Relaxed surfaces of MgBi2O6 (P-31m)

Miller indices refer to the conventional cell with roughly a = 5.5 Å, c = 4.5 Å. A slab's termination, or an adsorbate's site, needn't be the most stable one. Unless it was free, the lattice is the bulk crystal's, which may come from another functional.

A (0001) slab (12 Bi, 6 Mg and 36 O atoms), relaxed in r2SCAN:
54
Lattice="5.4414 0 0 0 9.4248 0 0 0 28.0145" pbc="T T F"
O 4.475 1.653 8.335
O 1.716 2.947 8.315
O 4.709 4.712 8.294
O 1.716 6.478 8.315
O 4.475 7.772 8.335
O 1.949 0 8.363
Mg 0.016 0 8.919
Bi 0.007 3.182 9.421
Bi 0.007 6.243 9.421
Bi 2.723 1.612 9.47
Bi 2.723 7.813 9.47
O 3.77 0 10.462
O 0.82 1.428 10.474
O 0.82 7.997 10.474
O 3.658 3.124 10.602
O 0.906 4.712 10.611
O 3.658 6.301 10.602
Mg 2.732 4.712 11.674
Mg 0.004 0 11.883
O 1.874 0 12.904
O 4.508 1.587 12.915
O 1.788 3.063 12.857
O 4.574 4.712 12.875
O 1.788 6.362 12.857
O 4.508 7.837 12.915
Bi 2.718 1.571 14.04
Bi 0.003 3.141 13.974
Bi 0.003 6.283 13.974
Bi 2.718 7.854 14.04
O 3.588 0 15.14
O 3.655 3.125 15.1
O 0.846 4.712 15.111
O 3.655 6.3 15.1
O 0.933 1.649 15.158
O 0.933 7.776 15.158
Mg 2.717 4.712 16.131
Mg 5.43 0 16.34
O 1.815 0 17.403
O 4.504 1.589 17.412
O 4.504 7.836 17.412
O 1.901 3.284 17.54
O 1.901 6.14 17.54
O 4.392 4.712 17.553
Bi 5.439 3.1 18.545
Bi 5.439 6.324 18.545
Bi 2.714 1.531 18.593
Bi 2.714 7.894 18.593
Mg 2.705 4.712 19.095
O 3.453 0 19.72
O 1.005 1.766 19.7
O 3.687 3.06 19.679
O 0.772 4.712 19.651
O 3.687 6.365 19.679
O 1.005 7.659 19.7

A (0001) slab (6 Bi, 3 Mg and 18 O atoms), relaxed in r2SCAN with the first 9 atoms held:
27
Lattice="5.4414 0 0 -2.7207 4.7124 0 0 0 26.8702" pbc="T T F"
O 1.854 0 11.748
O -0.927 1.606 11.748
O 1.794 3.107 11.748
Bi 2.721 1.571 12.863
Bi 0 3.142 12.863
O 3.587 0 13.978
O 0.927 1.606 13.978
O -1.794 3.107 13.978
Mg 0 0 15.122
O 1.961 0 7.2
O -0.981 1.698 7.2
O 1.74 3.014 7.2
Bi 2.721 1.571 8.295
Bi 0 3.142 8.295
O 3.606 0 9.47
O 0.918 1.589 9.47
O -1.803 3.123 9.47
Mg 0 0 10.446
O 1.608 0 16.561
O -0.804 1.392 16.561
O 1.917 3.32 16.561
Bi 2.721 1.571 17.54
Bi 0 3.142 17.54
Mg 0 0 18.128
O 3.518 0 18.714
O 0.962 1.665 18.714
O -1.759 3.047 18.714

A (11-21) slab (10 Bi, 5 Mg and 30 O atoms), relaxed in r2SCAN with the first 17 atoms held:
45
Lattice="7.0727 0 0 0.7931 7.0281 0 0 0 26.1138" pbc="T T F"
O 0.651 0.582 11.724
O 5.631 2.877 11.672
O 3.491 5.273 11.672
Bi 2.743 0.345 11.892
Bi 0.65 2.687 11.892
O 4.835 0.154 12.111
O 2.742 2.45 12.059
O 0.696 4.788 12.111
Mg 4.186 3.741 13.057
O 2.744 0.299 14.003
O 0.604 2.694 14.003
O 5.631 5.031 14.055
Bi 4.836 0.108 14.222
Bi 0.65 4.794 14.222
O 4.882 2.209 14.441
O 2.742 4.604 14.441
O 7.722 6.899 14.389
O 3.244 6.283 7.419
O 1.624 0.406 7.483
O 6.352 2.122 7.572
Bi 7.267 6.945 7.804
Mg 2.108 1.86 8.819
O 3.536 3.192 8.97
Bi 5.645 2.795 9.413
O 5.51 4.936 9.376
Bi 3.343 5.328 9.432
O 1.251 5.709 9.376
O 5.674 0.655 9.6
O 0.703 2.817 9.825
O 2.898 0.402 9.861
Mg 7.109 6.326 10.952
Mg 1.264 1.155 15.162
O 4.682 0.051 16.253
O 0.597 4.665 16.289
O 2.699 6.826 16.513
O 7.122 1.772 16.738
Bi 5.03 2.153 16.682
O 2.863 2.545 16.738
Bi 2.728 4.686 16.7
O 4.836 4.289 17.144
Mg 6.265 5.621 17.295
Bi 1.106 0.536 18.309
O 2.021 5.359 18.541
O 5.956 0.047 18.631
O 5.129 1.198 18.694
